Relaxed structures from a DFT study of the etch step (*O)Si(OH)3 + H2O(g) + H2O(g) → *OH + H2O(g) + Si(OH)4(g) (H2O breaking the last Si-O back bond, with a second H2O as the proton's relay; once the site has reacted with 1 H2O) on amorphous SiO2 with 4.1 OH per nm²

They can include metastable forms and reference structures, such as a clean host or a free molecule. Learned potentials proposed many of the starting structures, and made any amorphous part.

A slab (H14O61Si29), relaxed in r2SCAN+rVV10 with the first 34 atoms held:
104
Lattice="12.0481 0 0 -0.1842 12.0409 0 0 0 27.5" pbc="T T F"
H 6.495 8.504 6
H 1.397 2.37 6.221
H 5.891 4.253 6.189
H 11.44 11.547 6.235
O 0.269 11.591 6.618
O 0.771 2.226 6.933
O 8.161 3.645 7.092
H 10.633 4.226 7.212
Si 6.606 3.958 7.436
Si 6.571 8.685 7.449
Si 0.771 0.764 7.654
O 7.192 10.182 7.743
H 2.94 4.14 7.884
Si 9.444 3.98 8.027
O 5.941 2.668 8.148
O 7.549 7.546 8.092
O 5.076 8.57 8.086
O 2.237 0.405 8.21
O 6.488 5.182 8.481
O 9.145 0.083 8.704
O 11.695 0.874 8.784
O 9.067 5.368 8.81
O 3.884 10.753 8.875
O 9.703 2.679 8.951
Si 7.654 6.183 8.968
Si 7.948 10.878 9
Si 3.326 0.06 9.347
Si 10.2 1.178 9.301
Si 4.285 9.267 9.312
O 8.806 9.659 9.647
O 2.968 8.441 9.835
O 6.863 11.426 10.101
O 5.329 9.28 10.562
O 2.308 11.819 10.685
Si 3.01 4.3 9.333
O 3.005 5.896 9.463
O 4.471 1.166 9.66
Si 5.364 2.517 9.671
O 4.381 3.75 9.987
O 1.805 3.61 10.172
O 7.278 6.435 10.518
Si 2.844 7.023 10.578
O 6.514 2.628 10.829
O 10.336 1.085 10.902
Si 9.197 9.447 11.216
O 1.403 6.793 11.29
O 11.706 3.275 11.529
O 10.691 9.935 11.519
O 4.132 7.031 11.578
Si 1.271 3.321 11.676
O 8.974 7.929 11.691
Si 7.112 11.482 11.702
O 9.033 3.17 11.791
Si 10.444 2.352 11.915
Si 4.951 8.407 11.91
O 7.949 0.859 12.05
Si 7.6 2.431 12.025
Si 7.629 7.069 11.955
Si 1.999 0.283 12.139
O 8.191 10.357 12.1
O 1.921 1.919 12.218
O 0.331 11.759 12.352
O 6.395 8.002 12.511
O 1.622 4.582 12.671
O 5.863 11.303 12.712
Si 1.153 6.15 12.765
O 3.955 9.27 12.837
Si 11.448 10.534 12.814
O 7.826 5.959 13.103
O 2.763 11.64 13.271
O 10.743 1.812 13.398
O 11.688 6.248 13.367
O 0.296 9.306 13.363
O 7.13 2.761 13.549
O 1.999 7.167 13.722
O 10.395 11.191 13.883
Si 3.383 10.297 13.952
H 5.48 4.628 14.193
Si 1.238 8.457 14.386
H 8.009 10.329 14.408
Si 5.971 11.263 14.362
Si 10.331 0.67 14.46
O 9.827 7.797 14.513
O 5.663 5.465 14.626
Si 7.193 5.975 14.62
O 8.769 0.903 14.781
Si 11.1 6.873 14.776
O 7.145 10.239 14.827
O 6.244 0.712 14.932
Si 7.416 1.816 14.889
O 2.328 9.513 14.905
O 4.592 10.677 14.93
H 8.975 7.744 14.995
H 6.897 8.264 14.959
O 7.306 7.454 15.298
O 0.232 7.782 15.462
O 8.112 5.039 15.571
O 11.276 0.932 15.747
H 9.065 5.224 15.691
O 10.689 5.655 15.788
H 11.345 5 16.039
O 7.354 2.668 16.23
H 7.62 3.61 16.154
H 11.249 0.318 16.481

A slab (H18O63Si29), relaxed in r2SCAN+rVV10 with the first 34 atoms held:
110
Lattice="12.0481 0 0 -0.1842 12.0409 0 0 0 27.5" pbc="T T F"
H 6.495 8.504 6
H 1.397 2.37 6.221
H 5.891 4.253 6.189
H 11.44 11.547 6.235
O 0.269 11.591 6.618
O 0.771 2.226 6.933
O 8.161 3.645 7.092
H 10.633 4.226 7.212
Si 6.606 3.958 7.436
Si 6.571 8.685 7.449
Si 0.771 0.764 7.654
O 7.192 10.182 7.743
H 2.94 4.14 7.884
Si 9.444 3.98 8.027
O 5.941 2.668 8.148
O 7.549 7.546 8.092
O 5.076 8.57 8.086
O 2.237 0.405 8.21
O 6.488 5.182 8.481
O 9.145 0.083 8.704
O 11.695 0.874 8.784
O 9.067 5.368 8.81
O 3.884 10.753 8.875
O 9.703 2.679 8.951
Si 7.654 6.183 8.968
Si 7.948 10.878 9
Si 3.326 0.06 9.347
Si 10.2 1.178 9.301
Si 4.285 9.267 9.312
O 8.806 9.659 9.647
O 2.968 8.441 9.835
O 6.863 11.426 10.101
O 5.329 9.28 10.562
O 2.308 11.819 10.685
Si 3.014 4.299 9.33
O 3 5.894 9.467
O 4.468 1.167 9.66
Si 5.365 2.518 9.675
O 4.384 3.754 9.979
O 1.802 3.605 10.163
O 7.276 6.432 10.518
Si 2.84 7.024 10.577
O 6.521 2.615 10.825
O 10.345 1.089 10.901
Si 9.194 9.437 11.216
O 1.394 6.797 11.282
O 11.695 3.294 11.53
O 10.69 9.919 11.523
O 4.122 7.034 11.585
Si 1.259 3.314 11.659
O 8.967 7.921 11.693
Si 7.121 11.486 11.699
O 9.03 3.177 11.772
Si 10.435 2.36 11.909
Si 4.951 8.407 11.911
Si 7.6 2.433 12.026
Si 7.621 7.059 11.961
Si 1.994 0.281 12.136
O 7.962 0.858 12.054
O 8.192 10.354 12.1
O 1.893 1.916 12.215
O 0.33 11.747 12.35
O 6.393 8.005 12.51
O 1.633 4.584 12.657
O 5.873 11.311 12.714
Si 1.147 6.157 12.757
O 3.965 9.282 12.839
Si 11.448 10.523 12.815
O 7.807 5.958 13.117
H 3.5 4.152 13.177
O 4.372 3.771 13.34
O 2.761 11.649 13.274
O 10.73 1.818 13.392
O 11.691 6.238 13.37
O 0.307 9.302 13.366
O 7.185 2.748 13.564
O 2.007 7.163 13.712
O 10.396 11.189 13.881
Si 3.385 10.305 13.95
H 4.248 3.22 14.148
H 5.21 4.926 14.084
Si 1.25 8.453 14.387
H 8.012 10.295 14.395
Si 5.985 11.254 14.356
Si 10.354 0.669 14.46
O 9.86 7.843 14.503
Si 7.167 5.998 14.638
O 5.631 5.595 14.697
O 8.802 0.907 14.837
Si 11.101 6.884 14.773
O 7.152 10.232 14.83
Si 7.449 1.818 14.896
H 8.975 7.757 14.933
O 2.339 9.511 14.905
O 4.591 10.705 14.93
O 6.275 0.7 14.951
H 6.947 8.28 15.026
O 7.412 7.479 15.305
O 0.251 7.771 15.463
O 8.078 5.032 15.579
O 11.335 0.93 15.72
H 4.643 1.671 15.672
O 4.186 2.52 15.739
H 9.026 5.236 15.707
O 10.667 5.671 15.782
H 11.304 4.985 15.995
H 7.596 3.621 16.139
O 7.313 2.679 16.234
H 4.797 3.059 16.255
H 11.353 0.298 16.441

A slab (H18O63Si29), relaxed in r2SCAN+rVV10 with the first 34 atoms held:
110
Lattice="12.0481 0 0 -0.1842 12.0409 0 0 0 27.5" pbc="T T F"
H 6.495 8.504 6
H 1.397 2.37 6.221
H 5.891 4.253 6.189
H 11.44 11.547 6.235
O 0.269 11.591 6.618
O 0.771 2.226 6.933
O 8.161 3.645 7.092
H 10.633 4.226 7.212
Si 6.606 3.958 7.436
Si 6.571 8.685 7.449
Si 0.771 0.764 7.654
O 7.192 10.182 7.743
H 2.94 4.14 7.884
Si 9.444 3.98 8.027
O 5.941 2.668 8.148
O 7.549 7.546 8.092
O 5.076 8.57 8.086
O 2.237 0.405 8.21
O 6.488 5.182 8.481
O 9.145 0.083 8.704
O 11.695 0.874 8.784
O 9.067 5.368 8.81
O 3.884 10.753 8.875
O 9.703 2.679 8.951
Si 7.654 6.183 8.968
Si 7.948 10.878 9
Si 3.326 0.06 9.347
Si 10.2 1.178 9.301
Si 4.285 9.267 9.312
O 8.806 9.659 9.647
O 2.968 8.441 9.835
O 6.863 11.426 10.101
O 5.329 9.28 10.562
O 2.308 11.819 10.685
Si 3.008 4.302 9.335
O 2.996 5.897 9.474
O 4.47 1.167 9.66
Si 5.363 2.518 9.67
O 4.383 3.753 9.986
O 1.807 3.606 10.175
O 7.267 6.433 10.514
Si 2.836 7.026 10.588
O 6.514 2.624 10.83
O 10.333 1.082 10.901
Si 9.203 9.446 11.213
O 1.401 6.801 11.308
O 11.707 3.268 11.527
O 10.697 9.933 11.51
O 4.131 7.035 11.582
Si 1.272 3.322 11.68
O 8.974 7.925 11.67
Si 7.116 11.48 11.702
O 9.035 3.169 11.788
Si 10.446 2.347 11.915
Si 7.632 7.07 11.944
Si 4.951 8.408 11.911
Si 7.604 2.428 12.021
Si 2.001 0.286 12.139
O 7.952 0.856 12.055
O 8.191 10.351 12.1
O 1.927 1.922 12.222
O 0.329 11.77 12.345
O 6.398 7.999 12.513
O 1.614 4.585 12.672
O 5.871 11.305 12.718
Si 1.14 6.15 12.784
O 3.97 9.273 12.849
Si 11.458 10.534 12.804
O 7.842 5.956 13.087
O 0.328 9.318 13.338
O 2.764 11.639 13.27
O 10.739 1.804 13.398
O 11.67 6.251 13.371
O 7.137 2.763 13.548
O 1.986 7.164 13.745
O 10.396 11.182 13.867
Si 3.384 10.3 13.959
H 5.563 4.476 14.195
O 9.834 7.861 14.419
Si 1.232 8.467 14.394
H 8.004 10.317 14.373
Si 5.977 11.27 14.367
Si 10.345 0.648 14.459
O 5.695 5.339 14.597
Si 7.197 5.92 14.591
O 8.791 0.921 14.797
Si 11.081 6.893 14.771
H 6.795 8.187 14.809
O 7.157 10.246 14.834
O 6.263 0.717 14.944
Si 7.434 1.822 14.891
H 9.017 7.814 14.937
O 2.336 9.512 14.912
O 4.597 10.688 14.935
O 7.189 7.425 15.258
O 0.198 7.827 15.458
O 8.162 5.069 15.568
H 9.14 5.237 15.587
O 11.292 0.726 15.765
O 10.688 5.684 15.777
H 7.664 3.629 16.137
H 11.345 1.555 16.244
O 7.378 2.693 16.223
H 10.615 5.938 16.754
H 7.77 7.948 16.927
H 8.404 9.162 17.629
O 8.309 8.208 17.693
H 9.583 7.144 18.091
O 10.296 6.472 18.198
H 9.961 5.832 18.831

A slab (H18O63Si29), relaxed in r2SCAN+rVV10 with the first 34 atoms held:
110
Lattice="12.0481 0 0 -0.1842 12.0409 0 0 0 27.5" pbc="T T F"
H 6.495 8.504 6
H 1.397 2.37 6.221
H 5.891 4.253 6.189
H 11.44 11.547 6.235
O 0.269 11.591 6.618
O 0.771 2.226 6.933
O 8.161 3.645 7.092
H 10.633 4.226 7.212
Si 6.606 3.958 7.436
Si 6.571 8.685 7.449
Si 0.771 0.764 7.654
O 7.192 10.182 7.743
H 2.94 4.14 7.884
Si 9.444 3.98 8.027
O 5.941 2.668 8.148
O 7.549 7.546 8.092
O 5.076 8.57 8.086
O 2.237 0.405 8.21
O 6.488 5.182 8.481
O 9.145 0.083 8.704
O 11.695 0.874 8.784
O 9.067 5.368 8.81
O 3.884 10.753 8.875
O 9.703 2.679 8.951
Si 7.654 6.183 8.968
Si 7.948 10.878 9
Si 3.326 0.06 9.347
Si 10.2 1.178 9.301
Si 4.285 9.267 9.312
O 8.806 9.659 9.647
O 2.968 8.441 9.835
O 6.863 11.426 10.101
O 5.329 9.28 10.562
O 2.308 11.819 10.685
Si 3.011 4.303 9.335
O 3.008 5.898 9.471
O 4.472 1.165 9.659
Si 5.363 2.516 9.669
O 4.385 3.75 9.989
O 1.808 3.61 10.172
O 7.266 6.445 10.511
Si 2.838 7.026 10.586
O 6.515 2.615 10.831
O 10.333 1.084 10.901
Si 9.201 9.445 11.213
O 1.401 6.799 11.299
O 11.709 3.273 11.523
O 10.69 9.946 11.508
O 4.133 7.034 11.583
Si 1.273 3.329 11.68
O 8.978 7.925 11.68
Si 7.111 11.47 11.702
O 9.034 3.162 11.791
Si 10.451 2.35 11.916
Si 7.63 7.076 11.945
Si 4.951 8.409 11.913
Si 7.608 2.413 12.016
Si 1.997 0.29 12.136
O 7.956 0.843 12.062
O 8.183 10.341 12.102
O 1.929 1.926 12.216
O 0.323 11.777 12.344
O 6.395 7.999 12.52
O 1.621 4.591 12.667
O 5.863 11.299 12.714
Si 1.137 6.156 12.78
O 3.963 9.275 12.845
Si 11.45 10.543 12.804
O 7.829 5.941 13.066
O 0.31 9.325 13.341
O 2.757 11.642 13.269
O 10.745 1.809 13.396
O 11.677 6.27 13.368
O 7.132 2.74 13.545
O 1.992 7.174 13.731
H 5.631 4.475 13.933
O 10.388 11.191 13.872
Si 3.369 10.298 13.955
H 7.971 10.243 14.337
Si 1.217 8.462 14.387
Si 5.967 11.242 14.362
Si 10.361 0.668 14.467
O 9.791 7.731 14.482
O 5.742 5.204 14.553
Si 7.243 5.84 14.583
O 8.807 0.942 14.825
Si 11.099 6.829 14.822
O 7.137 10.213 14.823
O 6.26 0.695 14.938
Si 7.432 1.794 14.881
H 6.791 8.077 14.95
O 2.316 9.517 14.906
O 4.58 10.685 14.935
H 9.068 7.745 15.123
O 7.164 7.284 15.36
O 8.292 5.016 15.492
O 0.201 7.822 15.46
O 11.327 0.895 15.738
H 8.018 4.12 15.826
H 9.952 5.264 15.821
O 10.847 5.654 15.879
O 7.42 2.716 16.194
H 11.43 0.201 16.39
H 4.971 4.287 16.435
H 6.567 3.1 16.616
O 5.431 3.924 17.202
H 6.782 6.786 17.234
H 5.833 4.724 17.612
O 6.583 6.271 18.033
H 7.425 6.192 18.489

A slab (H18O63Si29), relaxed in r2SCAN+rVV10 with the first 34 atoms held:
110
Lattice="12.0481 0 0 -0.1842 12.0409 0 0 0 27.5" pbc="T T F"
H 6.495 8.504 6
H 1.397 2.37 6.221
H 5.891 4.253 6.189
H 11.44 11.547 6.235
O 0.269 11.591 6.618
O 0.771 2.226 6.933
O 8.161 3.645 7.092
H 10.633 4.226 7.212
Si 6.606 3.958 7.436
Si 6.571 8.685 7.449
Si 0.771 0.764 7.654
O 7.192 10.182 7.743
H 2.94 4.14 7.884
Si 9.444 3.98 8.027
O 5.941 2.668 8.148
O 7.549 7.546 8.092
O 5.076 8.57 8.086
O 2.237 0.405 8.21
O 6.488 5.182 8.481
O 9.145 0.083 8.704
O 11.695 0.874 8.784
O 9.067 5.368 8.81
O 3.884 10.753 8.875
O 9.703 2.679 8.951
Si 7.654 6.183 8.968
Si 7.948 10.878 9
Si 3.326 0.06 9.347
Si 10.2 1.178 9.301
Si 4.285 9.267 9.312
O 8.806 9.659 9.647
O 2.968 8.441 9.835
O 6.863 11.426 10.101
O 5.329 9.28 10.562
O 2.308 11.819 10.685
Si 3.01 4.301 9.335
O 3.009 5.897 9.463
O 4.471 1.165 9.659
Si 5.362 2.516 9.668
O 4.383 3.749 9.988
O 1.807 3.615 10.176
O 7.278 6.439 10.516
Si 2.845 7.023 10.579
O 6.517 2.617 10.823
O 10.329 1.083 10.902
Si 9.198 9.448 11.214
O 1.406 6.801 11.29
O 11.706 3.269 11.523
O 10.685 9.955 11.514
O 4.136 7.028 11.577
Si 1.27 3.326 11.681
O 8.982 7.929 11.687
Si 7.106 11.473 11.702
O 9.029 3.162 11.799
Si 10.446 2.349 11.917
Si 4.955 8.403 11.909
Si 7.599 2.417 12.018
Si 7.639 7.068 11.953
Si 1.999 0.289 12.138
O 7.946 0.846 12.065
O 8.179 10.344 12.102
O 1.928 1.925 12.217
O 0.325 11.778 12.352
O 6.398 7.99 12.516
O 1.605 4.593 12.67
O 5.855 11.293 12.709
Si 1.137 6.159 12.764
O 3.96 9.261 12.843
Si 11.437 10.558 12.812
O 7.854 5.945 13.083
O 11.666 6.292 13.334
O 2.76 11.632 13.266
O 10.745 1.812 13.399
O 0.284 9.33 13.36
O 7.103 2.752 13.537
O 1.981 7.174 13.73
O 10.373 11.211 13.874
Si 3.374 10.29 13.951
H 5.809 4.351 14.061
H 7.981 10.268 14.338
Si 1.211 8.467 14.382
Si 5.966 11.243 14.358
Si 10.325 0.686 14.471
O 9.773 7.726 14.508
O 5.794 5.176 14.567
Si 7.267 5.876 14.61
O 8.769 0.95 14.812
Si 11.09 6.843 14.78
O 7.145 10.225 14.818
O 6.238 0.694 14.932
Si 7.39 1.816 14.889
H 6.806 8.116 14.926
O 2.316 9.51 14.904
O 4.584 10.667 14.932
H 9.018 7.735 15.119
O 7.186 7.329 15.336
H 4.186 4.655 15.474
O 8.239 4.978 15.537
O 0.197 7.805 15.457
H 9.202 5.157 15.668
O 11.278 0.923 15.754
O 3.492 4.059 15.797
O 10.766 5.608 15.774
H 11.581 5.16 16.131
O 7.245 2.691 16.215
H 7.639 3.59 16.161
H 3.96 3.406 16.326
H 1.884 4.544 16.304
H 11.088 0.472 16.577
O 1.056 4.898 16.696
H 1.327 5.701 17.15

A slab (H12O58Si28), relaxed in r2SCAN+rVV10 with the first 34 atoms held:
98
Lattice="12.0481 0 0 -0.1842 12.0409 0 0 0 27.5" pbc="T T F"
H 6.495 8.504 6
H 1.397 2.37 6.221
H 5.891 4.253 6.189
H 11.44 11.547 6.235
O 0.269 11.591 6.618
O 0.771 2.226 6.933
O 8.161 3.645 7.092
H 10.633 4.226 7.212
Si 6.606 3.958 7.436
Si 6.571 8.685 7.449
Si 0.771 0.764 7.654
O 7.192 10.182 7.743
H 2.94 4.14 7.884
Si 9.444 3.98 8.027
O 5.941 2.668 8.148
O 7.549 7.546 8.092
O 5.076 8.57 8.086
O 2.237 0.405 8.21
O 6.488 5.182 8.481
O 9.145 0.083 8.704
O 11.695 0.874 8.784
O 9.067 5.368 8.81
O 3.884 10.753 8.875
O 9.703 2.679 8.951
Si 7.654 6.183 8.968
Si 7.948 10.878 9
Si 3.326 0.06 9.347
Si 10.2 1.178 9.301
Si 4.285 9.267 9.312
O 8.806 9.659 9.647
O 2.968 8.441 9.835
O 6.863 11.426 10.101
O 5.329 9.28 10.562
O 2.308 11.819 10.685
Si 3.032 4.307 9.329
O 3.043 5.901 9.465
O 4.47 1.164 9.659
Si 5.364 2.512 9.66
O 4.398 3.751 9.99
O 1.827 3.61 10.156
O 7.273 6.448 10.512
Si 2.844 7.025 10.578
O 6.546 2.613 10.778
O 10.352 1.092 10.901
Si 9.165 9.461 11.228
O 1.391 6.779 11.258
O 11.737 3.295 11.497
O 10.644 9.984 11.534
O 4.109 7.053 11.605
O 9.064 3.19 11.716
Si 1.301 3.329 11.663
O 8.971 7.944 11.731
Si 7.089 11.507 11.708
Si 10.475 2.38 11.886
Si 4.962 8.412 11.93
Si 7.639 2.443 11.959
Si 7.637 7.057 11.956
Si 1.98 0.288 12.129
O 7.973 0.87 12.056
O 8.124 10.34 12.11
O 1.934 1.924 12.208
O 0.295 11.803 12.328
O 6.389 7.937 12.527
O 1.669 4.588 12.651
Si 1.144 6.141 12.738
O 5.835 11.401 12.719
Si 11.399 10.602 12.822
O 4.022 9.294 12.895
O 8.034 5.933 13.055
H 7.447 5.205 13.289
O 11.686 6.168 13.335
O 2.707 11.617 13.263
O 10.755 1.881 13.386
O 0.226 9.376 13.404
O 7.172 2.889 13.451
O 1.943 7.204 13.688
O 10.337 11.283 13.869
Si 3.37 10.314 13.977
H 9.007 6.803 14.322
H 7.849 10.246 14.31
Si 1.161 8.471 14.381
Si 5.93 11.424 14.379
Si 10.314 0.761 14.461
O 8.78 1.119 14.818
Si 7.408 1.989 14.824
Si 11.139 6.632 14.833
O 9.699 7.334 14.751
O 6.21 0.914 14.89
O 2.303 9.494 14.896
O 7.139 10.502 14.906
O 4.537 10.845 14.944
O 0.143 7.756 15.424
O 11.278 0.972 15.743
H 11.761 4.703 15.828
O 11.032 5.326 15.791
O 7.312 2.978 16.089
H 11.382 0.254 16.369
H 8.081 3.482 16.362

A slab (H12O58Si28), relaxed in r2SCAN+rVV10 with the first 34 atoms held:
98
Lattice="12.0481 0 0 -0.1842 12.0409 0 0 0 27.5" pbc="T T F"
H 6.495 8.504 6
H 1.397 2.37 6.221
H 5.891 4.253 6.189
H 11.44 11.547 6.235
O 0.269 11.591 6.618
O 0.771 2.226 6.933
O 8.161 3.645 7.092
H 10.633 4.226 7.212
Si 6.606 3.958 7.436
Si 6.571 8.685 7.449
Si 0.771 0.764 7.654
O 7.192 10.182 7.743
H 2.94 4.14 7.884
Si 9.444 3.98 8.027
O 5.941 2.668 8.148
O 7.549 7.546 8.092
O 5.076 8.57 8.086
O 2.237 0.405 8.21
O 6.488 5.182 8.481
O 9.145 0.083 8.704
O 11.695 0.874 8.784
O 9.067 5.368 8.81
O 3.884 10.753 8.875
O 9.703 2.679 8.951
Si 7.654 6.183 8.968
Si 7.948 10.878 9
Si 3.326 0.06 9.347
Si 10.2 1.178 9.301
Si 4.285 9.267 9.312
O 8.806 9.659 9.647
O 2.968 8.441 9.835
O 6.863 11.426 10.101
O 5.329 9.28 10.562
O 2.308 11.819 10.685
Si 3.017 4.304 9.33
O 3.028 5.897 9.471
O 4.472 1.162 9.658
Si 5.358 2.514 9.66
O 4.384 3.746 9.989
O 1.806 3.6 10.146
O 7.303 6.457 10.51
Si 2.844 7.026 10.583
O 6.54 2.622 10.781
O 10.344 1.12 10.903
Si 9.173 9.48 11.226
O 1.394 6.785 11.269
O 11.73 3.303 11.534
O 10.648 10.024 11.514
O 4.121 7.048 11.597
Si 1.303 3.327 11.666
O 8.994 7.966 11.739
Si 7.092 11.511 11.709
O 9.041 3.225 11.773
Si 10.462 2.388 11.907
Si 4.98 8.399 11.931
O 7.997 0.873 12.016
Si 7.612 2.433 11.976
Si 7.665 7.06 11.955
Si 1.99 0.291 12.131
O 8.129 10.348 12.111
O 1.946 1.926 12.205
O 0.297 11.826 12.335
O 6.412 7.92 12.532
O 1.692 4.586 12.636
H 8.487 5.108 12.657
Si 1.147 6.128 12.744
O 5.85 11.425 12.736
Si 11.414 10.61 12.81
O 4.04 9.281 12.897
O 8.015 5.875 13.013
O 11.679 6.139 13.333
O 2.718 11.607 13.253
O 10.714 1.876 13.405
O 0.236 9.372 13.358
O 7.13 2.806 13.472
O 1.928 7.194 13.702
O 10.358 11.264 13.881
Si 3.366 10.296 13.973
H 9.105 6.43 14.359
Si 1.139 8.469 14.369
H 7.899 10.317 14.371
Si 5.926 11.392 14.4
Si 10.308 0.737 14.476
O 8.757 1.018 14.82
Si 7.416 1.933 14.841
Si 11.294 6.459 14.925
O 2.283 9.492 14.882
O 7.105 10.417 14.903
O 4.527 10.817 14.949
O 6.214 0.863 14.958
O 9.718 6.731 15.049
O 0.093 7.789 15.399
O 11.269 0.988 15.75
O 11.84 5.264 15.869
H 11.335 4.455 15.959
O 7.526 2.948 16.084
H 7.01 3.756 16.074
H 11.358 0.314 16.424

A slab (H12O58Si28), relaxed in r2SCAN+rVV10 with the first 34 atoms held:
98
Lattice="12.0481 0 0 -0.1842 12.0409 0 0 0 27.5" pbc="T T F"
H 6.495 8.504 6
H 1.397 2.37 6.221
H 5.891 4.253 6.189
H 11.44 11.547 6.235
O 0.269 11.591 6.618
O 0.771 2.226 6.933
O 8.161 3.645 7.092
H 10.633 4.226 7.212
Si 6.606 3.958 7.436
Si 6.571 8.685 7.449
Si 0.771 0.764 7.654
O 7.192 10.182 7.743
H 2.94 4.14 7.884
Si 9.444 3.98 8.027
O 5.941 2.668 8.148
O 7.549 7.546 8.092
O 5.076 8.57 8.086
O 2.237 0.405 8.21
O 6.488 5.182 8.481
O 9.145 0.083 8.704
O 11.695 0.874 8.784
O 9.067 5.368 8.81
O 3.884 10.753 8.875
O 9.703 2.679 8.951
Si 7.654 6.183 8.968
Si 7.948 10.878 9
Si 3.326 0.06 9.347
Si 10.2 1.178 9.301
Si 4.285 9.267 9.312
O 8.806 9.659 9.647
O 2.968 8.441 9.835
O 6.863 11.426 10.101
O 5.329 9.28 10.562
O 2.308 11.819 10.685
Si 3.019 4.302 9.332
O 3.035 5.897 9.469
O 4.473 1.161 9.658
Si 5.361 2.512 9.661
O 4.386 3.744 9.99
O 1.808 3.608 10.156
O 7.291 6.449 10.509
Si 2.849 7.025 10.58
O 6.542 2.615 10.785
O 10.34 1.114 10.903
Si 9.173 9.468 11.223
O 1.399 6.789 11.266
O 11.723 3.298 11.528
O 10.651 10.002 11.514
O 4.123 7.048 11.598
Si 1.293 3.328 11.67
O 8.986 7.951 11.722
Si 7.094 11.503 11.709
O 9.042 3.215 11.785
Si 10.462 2.378 11.913
Si 4.977 8.402 11.931
O 7.995 0.865 12.027
Si 7.612 2.426 11.983
Si 7.652 7.057 11.952
Si 1.985 0.289 12.13
O 8.13 10.337 12.11
O 1.937 1.925 12.207
O 0.295 11.815 12.328
O 6.408 7.929 12.533
O 1.668 4.589 12.645
H 8.487 5.128 12.718
Si 1.14 6.137 12.738
O 5.851 11.408 12.735
Si 11.41 10.601 12.809
O 4.031 9.282 12.894
O 7.972 5.884 13.033
O 11.664 6.187 13.298
O 2.713 11.608 13.257
O 10.732 1.855 13.402
O 0.246 9.369 13.359
O 7.127 2.798 13.479
O 1.931 7.186 13.707
O 10.35 11.254 13.871
Si 3.366 10.299 13.972
H 7.865 10.228 14.325
H 8.99 6.681 14.364
Si 1.149 8.468 14.369
Si 5.934 11.379 14.397
Si 10.319 0.726 14.479
O 8.774 1.032 14.837
Si 7.422 1.926 14.847
Si 11.162 6.595 14.823
O 9.671 7.201 14.822
O 2.292 9.487 14.888
O 7.116 10.409 14.901
O 4.53 10.813 14.948
O 6.226 0.847 14.961
O 0.098 7.787 15.399
O 11.326 5.223 15.667
O 11.287 0.936 15.754
O 7.498 2.943 16.095
H 6.919 3.707 16.087
H 11.318 0.261 16.432
H 10.899 5.138 16.52

A slab (H12O58Si28), relaxed in r2SCAN+rVV10 with the first 34 atoms held:
98
Lattice="12.0481 0 0 -0.1842 12.0409 0 0 0 27.5" pbc="T T F"
H 6.495 8.504 6
H 1.397 2.37 6.221
H 5.891 4.253 6.189
H 11.44 11.547 6.235
O 0.269 11.591 6.618
O 0.771 2.226 6.933
O 8.161 3.645 7.092
H 10.633 4.226 7.212
Si 6.606 3.958 7.436
Si 6.571 8.685 7.449
Si 0.771 0.764 7.654
O 7.192 10.182 7.743
H 2.94 4.14 7.884
Si 9.444 3.98 8.027
O 5.941 2.668 8.148
O 7.549 7.546 8.092
O 5.076 8.57 8.086
O 2.237 0.405 8.21
O 6.488 5.182 8.481
O 9.145 0.083 8.704
O 11.695 0.874 8.784
O 9.067 5.368 8.81
O 3.884 10.753 8.875
O 9.703 2.679 8.951
Si 7.654 6.183 8.968
Si 7.948 10.878 9
Si 3.326 0.06 9.347
Si 10.2 1.178 9.301
Si 4.285 9.267 9.312
O 8.806 9.659 9.647
O 2.968 8.441 9.835
O 6.863 11.426 10.101
O 5.329 9.28 10.562
O 2.308 11.819 10.685
Si 3.03 4.303 9.325
O 3.04 5.897 9.459
O 4.471 1.164 9.659
Si 5.361 2.513 9.659
O 4.397 3.752 9.99
O 1.826 3.586 10.134
O 7.297 6.461 10.515
Si 2.843 7.022 10.572
O 6.547 2.621 10.772
O 10.35 1.098 10.903
O 1.388 6.773 11.243
Si 9.162 9.479 11.232
O 11.752 3.292 11.504
O 10.632 10.026 11.536
O 4.111 7.046 11.596
O 9.064 3.2 11.706
Si 1.32 3.319 11.652
Si 7.076 11.515 11.708
O 8.983 7.968 11.765
Si 10.477 2.39 11.882
Si 4.962 8.405 11.928
Si 7.64 2.452 11.951
Si 7.651 7.067 11.964
Si 1.984 0.285 12.131
O 7.962 0.879 12.057
O 8.114 10.351 12.112
O 1.954 1.92 12.206
O 0.289 11.826 12.338
O 6.39 7.932 12.525
O 1.721 4.581 12.615
Si 1.157 6.117 12.719
O 5.817 11.408 12.711
Si 11.385 10.633 12.831
O 4.019 9.279 12.897
O 8.059 5.934 13.052
H 7.487 5.183 13.242
O 11.697 6.089 13.319
O 2.701 11.597 13.259
O 10.73 1.908 13.392
O 7.171 2.911 13.442
O 0.185 9.393 13.415
O 1.913 7.209 13.67
O 10.323 11.316 13.879
Si 3.35 10.289 13.98
H 7.864 10.344 14.312
H 9.222 6.276 14.381
Si 1.113 8.459 14.374
Si 5.901 11.427 14.371
Si 10.28 0.793 14.467
O 8.737 1.122 14.809
Si 7.367 2 14.814
O 6.174 0.921 14.872
Si 11.394 6.324 14.938
O 2.27 9.475 14.885
O 7.117 10.509 14.895
O 4.518 10.829 14.942
O 9.802 6.34 15.16
O 0.08 7.731 15.389
O 11.23 1.05 15.752
H 11.812 4.284 15.793
O 0.081 5.188 15.828
O 7.255 2.969 16.092
H 7.803 3.751 16.17
H 11.155 0.485 16.521
